Relaxed structures: I41/amd Sn(100) on P63/mmc Ti2AlC(0001)

5 cells of Sn(100) on 12 of Ti2AlC(0001), with [010] along [11-20]; the film is strained by +4.6% and −0.4% in the plane and −1.7% along its normal. The learned potential PET-MAD placed the film on the substrate, for up to three pairs of terminations. DFT then relaxed up to 6 Å on each side of the interface, with the rest of the substrate held and the rest of the film rigid, and the same atoms of each slab alone.

The interface (Al24C24Sn40Ti48), relaxed in r2SCAN+rVV10:
136
Lattice="-6.104 0 0 0 -15.8587 0 0 0 35.84" pbc="T T F"
Al -6.098 -14.099 6.786
Al -3.046 -14.099 6.786
Al -4.572 -11.455 6.786
Al -1.52 -11.455 6.786
Al -6.098 -8.812 6.786
Al -3.046 -8.812 6.786
Al -4.572 -6.169 6.786
Al -1.52 -6.169 6.786
Al -6.098 -3.526 6.786
Al -3.046 -3.526 6.786
Al -4.572 -0.883 6.786
Al -1.52 -0.883 6.786
Ti -4.577 -14.978 9.019
Ti -1.525 -14.978 9.019
Ti -6.103 -12.335 9.019
Ti -3.051 -12.335 9.019
Ti -4.577 -9.692 9.019
Ti -1.525 -9.692 9.019
Ti -6.103 -7.049 9.019
Ti -3.051 -7.049 9.019
Ti -4.577 -4.406 9.019
Ti -1.525 -4.406 9.019
Ti -6.103 -1.762 9.019
Ti -3.051 -1.762 9.019
C -4.577 -13.216 10.182
C -1.525 -13.216 10.182
C -6.103 -10.573 10.182
C -3.051 -10.573 10.182
C -4.577 -7.93 10.182
C -1.525 -7.93 10.182
C -6.103 -5.287 10.182
C -3.051 -5.287 10.182
C -4.577 -2.644 10.182
C -1.525 -2.644 10.182
C -6.103 -0.001 10.182
C -3.051 -0.001 10.182
Ti -6.103 -14.097 11.328
Ti -3.051 -14.097 11.328
Ti -4.577 -11.454 11.328
Ti -1.525 -11.454 11.328
Ti -6.103 -8.811 11.328
Ti -3.051 -8.811 11.328
Ti -4.577 -6.168 11.328
Ti -1.525 -6.168 11.328
Ti -6.103 -3.525 11.328
Ti -3.051 -3.525 11.328
Ti -4.577 -0.881 11.328
Ti -1.525 -0.881 11.328
Al -4.578 -14.978 13.577
Al -1.526 -14.978 13.577
Al -3.052 -12.334 13.577
Al 0 -12.334 13.577
Al -4.578 -9.691 13.577
Al -1.526 -9.691 13.577
Al -3.052 -7.048 13.577
Al 0 -7.048 13.577
Al -4.578 -4.405 13.577
Al -1.526 -4.405 13.577
Al -3.052 -1.762 13.577
Al 0 -1.762 13.577
Ti -3.054 -8.81 15.837
Ti -0.001 -8.806 15.837
Ti -4.578 -6.169 15.815
Ti -1.531 -6.168 15.814
Ti -3.058 -3.519 15.814
Ti -0.005 -3.52 15.813
Ti -4.583 -0.872 15.849
Ti -1.539 -0.871 15.85
Ti -3.056 -14.09 15.882
Ti -0.004 -14.089 15.881
Ti -4.58 -11.462 15.868
Ti -1.529 -11.462 15.868
C -0.009 -5.289 16.936
C -4.575 -13.215 17.048
C -3.06 -10.565 17.011
C -0.008 -10.564 17.011
C -4.572 -7.912 16.965
C -1.522 -7.912 16.964
C -3.06 -5.283 16.958
C -4.583 -2.65 16.969
C -1.532 -2.646 16.966
C -3.067 -0.01 17.025
C -0.015 -0.007 17.017
C -1.523 -13.217 17.05
Ti -4.593 -9.66 18.11
Ti -1.542 -9.662 18.109
Ti -6.093 -7.027 18.113
Ti -3.037 -7.03 18.114
Ti -4.599 -4.412 18.072
Ti -1.533 -4.402 18.07
Ti -3.059 -1.799 18.121
Ti -0.003 -1.782 18.099
Ti -4.6 -14.994 18.164
Ti -1.548 -14.998 18.166
Ti -6.089 -12.318 18.182
Ti -3.038 -12.316 18.182
Sn -0.074 -4.92 20.433
Sn -3.111 -4.264 20.437
Sn -3.2 -14.135 20.524
Sn -0.156 -14.139 20.527
Sn -4.317 -11.107 20.511
Sn -1.265 -11.121 20.51
Sn -4.394 -7.917 20.462
Sn -1.362 -7.949 20.464
Sn -1.478 -1.343 20.487
Sn -4.567 -1.245 20.481
Sn -3.639 -4.554 23.34
Sn -0.585 -4.642 23.336
Sn -4.099 -10.973 23.442
Sn -1.047 -10.997 23.443
Sn -1.052 -7.807 23.398
Sn -4.099 -7.738 23.395
Sn -1.102 -1.472 23.416
Sn -4.159 -1.395 23.413
Sn -0.553 -14.163 23.459
Sn -3.604 -14.124 23.458
Sn -0.903 -15.805 26.292
Sn -3.954 -15.597 26.291
Sn -0.903 -12.634 26.292
Sn -3.954 -12.425 26.291
Sn -0.903 -9.462 26.292
Sn -3.954 -9.253 26.291
Sn -0.903 -6.29 26.292
Sn -3.954 -6.082 26.291
Sn -0.903 -3.119 26.292
Sn -3.954 -2.91 26.291
Sn -3.961 -14.112 28.995
Sn -0.911 -14.12 28.994
Sn -3.961 -10.941 28.995
Sn -0.911 -10.949 28.994
Sn -3.961 -7.769 28.995
Sn -0.911 -7.777 28.994
Sn -3.961 -4.597 28.995
Sn -0.911 -4.605 28.994
Sn -3.961 -1.425 28.995
Sn -0.911 -1.433 28.994

The strained slab of I41/amd Sn(100) alone (Sn40), relaxed in r2SCAN+rVV10:
40
Lattice="-6.104 0 0 0 -15.8587 0 0 0 21.6" pbc="T T F"
Sn -4.045 -15.675 6.667
Sn -0.993 -15.668 6.666
Sn -4.045 -12.504 6.667
Sn -0.993 -12.495 6.667
Sn -4.045 -9.331 6.667
Sn -0.993 -9.324 6.667
Sn -4.045 -6.16 6.666
Sn -0.993 -6.152 6.667
Sn -4.045 -2.988 6.667
Sn -0.993 -2.981 6.666
Sn -4.041 -14.107 9.337
Sn -0.989 -14.065 9.335
Sn -4.041 -10.936 9.336
Sn -0.989 -10.893 9.337
Sn -4.041 -7.764 9.336
Sn -0.989 -7.722 9.336
Sn -4.041 -4.593 9.336
Sn -0.989 -4.549 9.336
Sn -4.041 -1.42 9.337
Sn -0.989 -1.379 9.335
Sn -0.991 -15.783 12.27
Sn -4.042 -15.574 12.27
Sn -0.991 -12.611 12.27
Sn -4.042 -12.402 12.27
Sn -0.991 -9.44 12.27
Sn -4.042 -9.231 12.27
Sn -0.991 -6.268 12.27
Sn -4.042 -6.059 12.27
Sn -0.991 -3.096 12.27
Sn -4.042 -2.887 12.27
Sn -4.049 -14.09 14.974
Sn -0.999 -14.098 14.973
Sn -4.049 -10.918 14.974
Sn -0.999 -10.926 14.973
Sn -0.999 -7.754 14.973
Sn -4.049 -7.746 14.974
Sn -4.049 -4.574 14.974
Sn -0.999 -4.583 14.973
Sn -4.049 -1.403 14.974
Sn -0.999 -1.411 14.973
